Relaxed structures from a DFT study of one Mg atom on free-standing monolayer 1H-WSe2 with one Se vacancy in the upper face

They can include metastable forms and reference structures, such as a clean host or a free molecule. Learned potentials proposed many of the starting structures, and made any amorphous part.

A slab (MgSe53W27), relaxed in r2SCAN+rVV10:
81
Lattice="14.8463 8.5715 0 -14.8463 8.5715 0 0 0 17" pbc="T T F"
Se -0.001 0.023 6.649
Se -1.657 2.904 6.689
Se 1.655 2.904 6.689
Se -9.889 5.732 6.745
Se -0.001 5.748 6.745
Se 9.887 5.732 6.745
Se -11.524 8.588 6.688
Se 11.522 8.588 6.689
Se -1.668 14.292 6.689
Se 1.666 14.291 6.688
Se -4.952 2.881 6.75
Se 4.949 2.881 6.751
Se -6.595 5.737 6.757
Se -3.303 5.739 6.753
Se 3.301 5.739 6.753
Se 6.593 5.737 6.757
Se -8.246 8.596 6.753
Se -4.95 8.595 6.765
Se -1.653 8.599 6.757
Se 1.651 8.598 6.757
Se 4.948 8.594 6.765
Se 8.244 8.596 6.753
Se -6.602 11.448 6.757
Se -3.3 11.448 6.753
Se -0.001 11.45 6.751
Se 3.298 11.448 6.753
Se 6.6 11.448 6.757
W -1.644 0.972 8.305
W 1.642 0.971 8.304
W -0.001 15.269 8.304
W -6.599 3.832 8.421
W -3.289 3.822 8.404
W -0.001 3.813 8.377
W 3.286 3.821 8.405
W 6.596 3.832 8.422
W -11.565 6.699 8.377
W -8.249 6.691 8.417
W -4.948 6.686 8.427
W -1.652 6.689 8.417
W 1.65 6.689 8.417
W 4.945 6.686 8.427
W 8.247 6.691 8.417
W 11.563 6.699 8.377
W -9.914 9.542 8.404
W -6.604 9.547 8.427
W -0.001 9.548 8.422
W 6.602 9.547 8.427
W 9.912 9.542 8.404
W -3.298 9.551 8.427
W 3.296 9.551 8.427
W -4.948 12.403 8.417
W -1.647 12.42 8.405
W 1.645 12.42 8.404
W 4.946 12.403 8.417
Se -1.611 2.823 10.047
Se 1.609 2.823 10.047
Se -11.618 8.588 10.047
Se 11.615 8.589 10.047
Se -1.621 14.372 10.047
Se 1.619 14.372 10.047
Se -4.938 2.873 10.074
Se 4.935 2.873 10.074
Se -9.92 5.749 10.064
Se -6.603 5.736 10.088
Se -3.291 5.72 10.083
Se -0.001 5.713 10.064
Se 3.289 5.72 10.083
Se 6.6 5.736 10.089
Se 9.918 5.75 10.064
Se -8.269 8.595 10.083
Se -4.95 8.595 10.091
Se -1.648 8.592 10.088
Se 1.646 8.592 10.088
Se 4.948 8.594 10.091
Se 8.266 8.595 10.083
Se -6.599 11.455 10.088
Se -3.29 11.469 10.083
Se -0.001 11.466 10.074
Se 3.288 11.468 10.083
Se 6.597 11.455 10.088
Mg 0 0.024 10.351

A slab (MgSe53W27), relaxed in r2SCAN+rVV10:
81
Lattice="14.8463 8.5715 0 -14.8463 8.5715 0 0 0 17" pbc="T T F"
Mg 13.064 7.543 5.804
Se 0 0.001 7.601
Se 1.662 2.831 7.811
Se -4.969 2.875 7.834
Se -1.669 2.892 7.753
Se -9.884 5.711 7.83
Se -3.309 5.723 7.849
Se 0.003 5.728 7.831
Se 9.886 5.708 7.827
Se -11.564 8.596 7.81
Se 8.229 8.573 7.845
Se 11.531 8.602 7.787
Se -3.308 11.413 7.845
Se 0.005 11.403 7.834
Se 3.301 11.416 7.849
Se -1.631 14.258 7.787
Se 1.669 14.252 7.753
Se 4.948 2.857 7.858
Se -6.602 5.722 7.859
Se 3.299 5.704 7.859
Se 6.591 5.71 7.868
Se -8.257 8.578 7.859
Se -4.959 8.572 7.869
Se -1.656 8.569 7.858
Se 1.654 8.565 7.859
Se 4.944 8.563 7.87
Se -6.606 11.425 7.868
Se 6.593 11.425 7.858
W -1.538 0.978 9.347
W 0.08 15.324 9.348
W 1.506 0.868 9.415
W 11.573 6.682 9.445
W -6.602 3.814 9.517
W -3.292 3.792 9.487
W -0.012 3.785 9.452
W 3.284 3.785 9.51
W 6.591 3.806 9.532
W -8.26 6.67 9.518
W -4.951 6.664 9.528
W -1.649 6.657 9.512
W 1.646 6.655 9.518
W 4.941 6.658 9.535
W 8.259 6.672 9.513
W -9.927 9.524 9.51
W -6.61 9.522 9.534
W -3.302 9.527 9.527
W 0.001 9.52 9.518
W 3.295 9.524 9.529
W 6.599 9.521 9.527
W 9.895 9.541 9.487
W -4.939 12.389 9.513
W -1.636 12.372 9.487
W 1.638 12.397 9.487
W 4.94 12.387 9.512
W 3.272 15.24 9.452
Se 1.573 2.744 11.116
Se -1.597 2.769 11.116
Se -11.683 8.562 11.117
Se 11.679 8.603 11.067
Se -1.556 14.386 11.067
Se 1.6 14.377 11.117
Se -4.934 2.849 11.167
Se 4.923 2.843 11.188
Se -6.61 5.715 11.188
Se -3.289 5.684 11.175
Se -0.004 5.667 11.158
Se 3.28 5.683 11.19
Se 6.61 5.717 11.19
Se 9.952 5.746 11.152
Se -8.285 8.571 11.189
Se -4.951 8.571 11.196
Se -1.648 8.562 11.184
Se 1.644 8.562 11.189
Se 4.947 8.57 11.196
Se 8.28 8.578 11.178
Se -6.591 11.438 11.19
Se 0 11.447 11.167
Se 6.591 11.435 11.184
Se -3.278 11.454 11.178
Se 3.278 11.454 11.175
Se 4.906 14.306 11.158

A slab (MgSe53W27), relaxed in r2SCAN+rVV10:
81
Lattice="14.8463 8.5715 0 -14.8463 8.5715 0 0 0 17" pbc="T T F"
Mg 1.733 1.001 5.81
Se 14.808 8.55 7.588
Se 1.645 2.904 7.739
Se -11.509 8.545 7.739
Se -1.699 2.813 7.792
Se 4.957 2.862 7.807
Se -3.326 5.697 7.849
Se -0.037 5.713 7.829
Se 3.287 5.724 7.834
Se 6.581 5.714 7.847
Se 9.866 5.696 7.824
Se -8.246 8.556 7.835
Se 11.517 8.575 7.781
Se -6.608 11.414 7.847
Se -0.024 11.407 7.846
Se 3.271 11.414 7.849
Se 9.866 11.419 7.846
Se -1.661 14.259 7.781
Se 1.586 14.265 7.792
Se 4.928 14.255 7.829
Se -6.618 5.698 7.858
Se -4.962 8.554 7.864
Se -1.675 8.561 7.86
Se 1.625 8.563 7.858
Se 4.927 8.569 7.864
Se 8.226 8.567 7.851
Se -3.314 11.412 7.851
Se 6.576 11.413 7.86
W 1.581 0.913 9.307
W -0.032 3.754 9.441
W 11.546 6.667 9.45
W 13.265 9.396 9.383
W 3.235 15.238 9.441
W -0.077 15.362 9.383
W -3.315 3.775 9.495
W 3.287 3.783 9.464
W 6.581 3.8 9.502
W -4.967 6.646 9.526
W -1.675 6.644 9.514
W 1.623 6.64 9.503
W -8.285 6.657 9.503
W 4.927 6.655 9.517
W 8.237 6.659 9.508
W -9.927 9.527 9.464
W -6.619 9.511 9.517
W -3.317 9.517 9.528
W -0.025 9.513 9.523
W 3.272 9.519 9.526
W 6.583 9.512 9.528
W 9.9 9.51 9.499
W -4.961 12.376 9.508
W -1.661 12.39 9.499
W 1.611 12.385 9.495
W 4.916 12.371 9.514
W 8.226 12.365 9.523
Se -1.613 2.712 11.09
Se 1.59 2.733 11.066
Se 4.91 2.835 11.148
Se -0.024 5.638 11.146
Se 11.642 8.547 11.12
Se -11.685 8.583 11.066
Se 4.871 14.304 11.146
Se -1.624 14.38 11.12
Se 1.542 14.391 11.09
Se -6.637 5.705 11.182
Se -3.308 5.668 11.181
Se 3.266 5.665 11.16
Se 6.585 5.701 11.175
Se 9.914 5.724 11.153
Se -1.669 8.549 11.189
Se 1.622 8.543 11.182
Se -8.307 8.568 11.16
Se -4.972 8.558 11.19
Se 4.925 8.558 11.19
Se 8.258 8.559 11.179
Se -6.617 11.424 11.175
Se -3.305 11.444 11.179
Se -0.022 11.44 11.175
Se 3.254 11.445 11.181
Se 6.569 11.423 11.189
Se 9.896 11.404 11.175

A slab (MgSe53W27), relaxed in r2SCAN+rVV10:
81
Lattice="14.8463 8.5715 0 -14.8463 8.5715 0 0 0 17" pbc="T T F"
Mg 0.015 2.051 5.803
Se 14.824 8.563 7.598
Se 11.505 8.565 7.75
Se 1.677 2.825 7.808
Se -1.69 2.879 7.765
Se -3.314 5.734 7.843
Se 0.002 5.726 7.826
Se 3.307 5.718 7.848
Se -11.527 8.571 7.767
Se 8.234 8.568 7.847
Se -9.879 11.431 7.845
Se 9.868 11.435 7.827
Se -4.953 14.274 7.836
Se -1.614 14.286 7.817
Se 1.631 14.271 7.796
Se 4.962 14.27 7.827
Se -6.601 5.721 7.855
Se 6.597 5.713 7.863
Se -8.245 8.576 7.854
Se -4.949 8.582 7.871
Se -1.652 8.579 7.867
Se 1.649 8.573 7.867
Se 4.943 8.569 7.87
Se -6.593 11.427 7.866
Se -3.292 11.432 7.861
Se -0.002 11.422 7.856
Se 3.29 11.423 7.857
Se 6.589 11.421 7.855
W 13.228 9.468 9.33
W -0.014 3.777 9.443
W -13.265 9.37 9.371
W 0.055 15.389 9.408
W -3.316 3.803 9.481
W 3.309 3.796 9.496
W 1.648 6.649 9.514
W -11.561 6.674 9.451
W -8.259 6.667 9.512
W -4.95 6.668 9.525
W -1.649 6.653 9.51
W 4.943 6.659 9.53
W 8.259 6.667 9.514
W 11.571 6.689 9.454
W -9.926 9.52 9.496
W -6.605 9.525 9.533
W -3.297 9.534 9.536
W 0 9.526 9.531
W 3.295 9.527 9.533
W 6.6 9.521 9.526
W 9.914 9.525 9.481
W -8.247 12.376 9.526
W -4.94 12.388 9.523
W -1.634 12.399 9.51
W 1.637 12.399 9.507
W 4.94 12.383 9.514
W 8.241 12.38 9.513
Se -1.619 2.744 11.075
Se 1.594 2.712 11.067
Se -11.658 8.549 11.126
Se 11.658 8.584 11.099
Se -1.569 14.408 11.105
Se 1.607 14.391 11.126
Se -0.003 5.649 11.151
Se -6.609 5.713 11.182
Se -3.292 5.683 11.174
Se 3.284 5.678 11.184
Se 6.608 5.714 11.188
Se 9.944 5.742 11.16
Se -8.284 8.571 11.179
Se -4.951 8.572 11.197
Se -1.647 8.557 11.19
Se 1.645 8.556 11.191
Se 4.949 8.568 11.196
Se 8.282 8.576 11.173
Se -9.919 11.414 11.176
Se -6.594 11.435 11.194
Se 6.593 11.433 11.184
Se 9.91 11.418 11.161
Se -3.28 11.459 11.193
Se 0.001 11.451 11.187
Se 3.283 11.453 11.186
Se 4.913 14.303 11.157

A slab (MgSe53W27), relaxed in r2SCAN+rVV10:
81
Lattice="14.8463 8.5715 0 -14.8463 8.5715 0 0 0 17" pbc="T T F"
Mg -1.734 1.023 5.811
Se -14.81 8.572 7.588
Se -1.646 2.926 7.739
Se 11.507 8.566 7.738
Se 1.698 2.836 7.791
Se -4.958 2.884 7.806
Se -9.868 5.719 7.824
Se -6.582 5.736 7.846
Se -3.288 5.746 7.834
Se 0.036 5.735 7.828
Se 3.324 5.72 7.849
Se -11.519 8.598 7.78
Se -8.228 8.589 7.85
Se 8.244 8.578 7.834
Se -9.868 11.442 7.845
Se -3.273 11.436 7.849
Se 0.022 11.429 7.846
Se 6.606 11.436 7.846
Se -4.931 14.276 7.828
Se -1.588 14.287 7.792
Se 1.659 14.281 7.781
Se 6.616 5.72 7.857
Se -4.929 8.591 7.864
Se -1.627 8.585 7.857
Se 1.673 8.583 7.86
Se 4.96 8.577 7.864
Se -6.578 11.435 7.86
Se 3.312 11.435 7.85
W -1.584 0.933 9.306
W 0.031 3.777 9.441
W -11.548 6.689 9.449
W -13.266 9.418 9.381
W -3.238 15.261 9.441
W 0.074 15.386 9.383
W -6.582 3.821 9.501
W -3.289 3.805 9.463
W 3.314 3.798 9.495
W -8.239 6.681 9.507
W -4.929 6.677 9.516
W -1.624 6.662 9.502
W 1.673 6.667 9.514
W 4.965 6.668 9.526
W 8.283 6.679 9.502
W -9.902 9.533 9.498
W -6.585 9.534 9.528
W -3.274 9.541 9.526
W 0.023 9.535 9.523
W 3.315 9.539 9.528
W 6.618 9.534 9.516
W 9.925 9.549 9.463
W -8.227 12.388 9.522
W -4.918 12.393 9.514
W -1.614 12.407 9.495
W 1.658 12.413 9.498
W 4.96 12.398 9.507
Se 1.612 2.734 11.09
Se -1.592 2.754 11.065
Se -4.911 2.857 11.147
Se 0.022 5.66 11.146
Se -11.643 8.569 11.119
Se 11.683 8.604 11.066
Se -4.873 14.325 11.145
Se -1.544 14.413 11.091
Se 1.622 14.403 11.119
Se -9.916 5.746 11.152
Se -6.587 5.723 11.174
Se -3.268 5.687 11.159
Se 3.306 5.691 11.181
Se 6.635 5.728 11.181
Se -8.26 8.581 11.178
Se -4.927 8.58 11.189
Se -1.624 8.565 11.182
Se 1.667 8.572 11.188
Se 4.971 8.581 11.189
Se 8.305 8.59 11.159
Se -9.898 11.426 11.175
Se -6.571 11.445 11.188
Se 6.615 11.447 11.174
Se -3.257 11.466 11.181
Se 0.021 11.463 11.175
Se 3.303 11.467 11.178
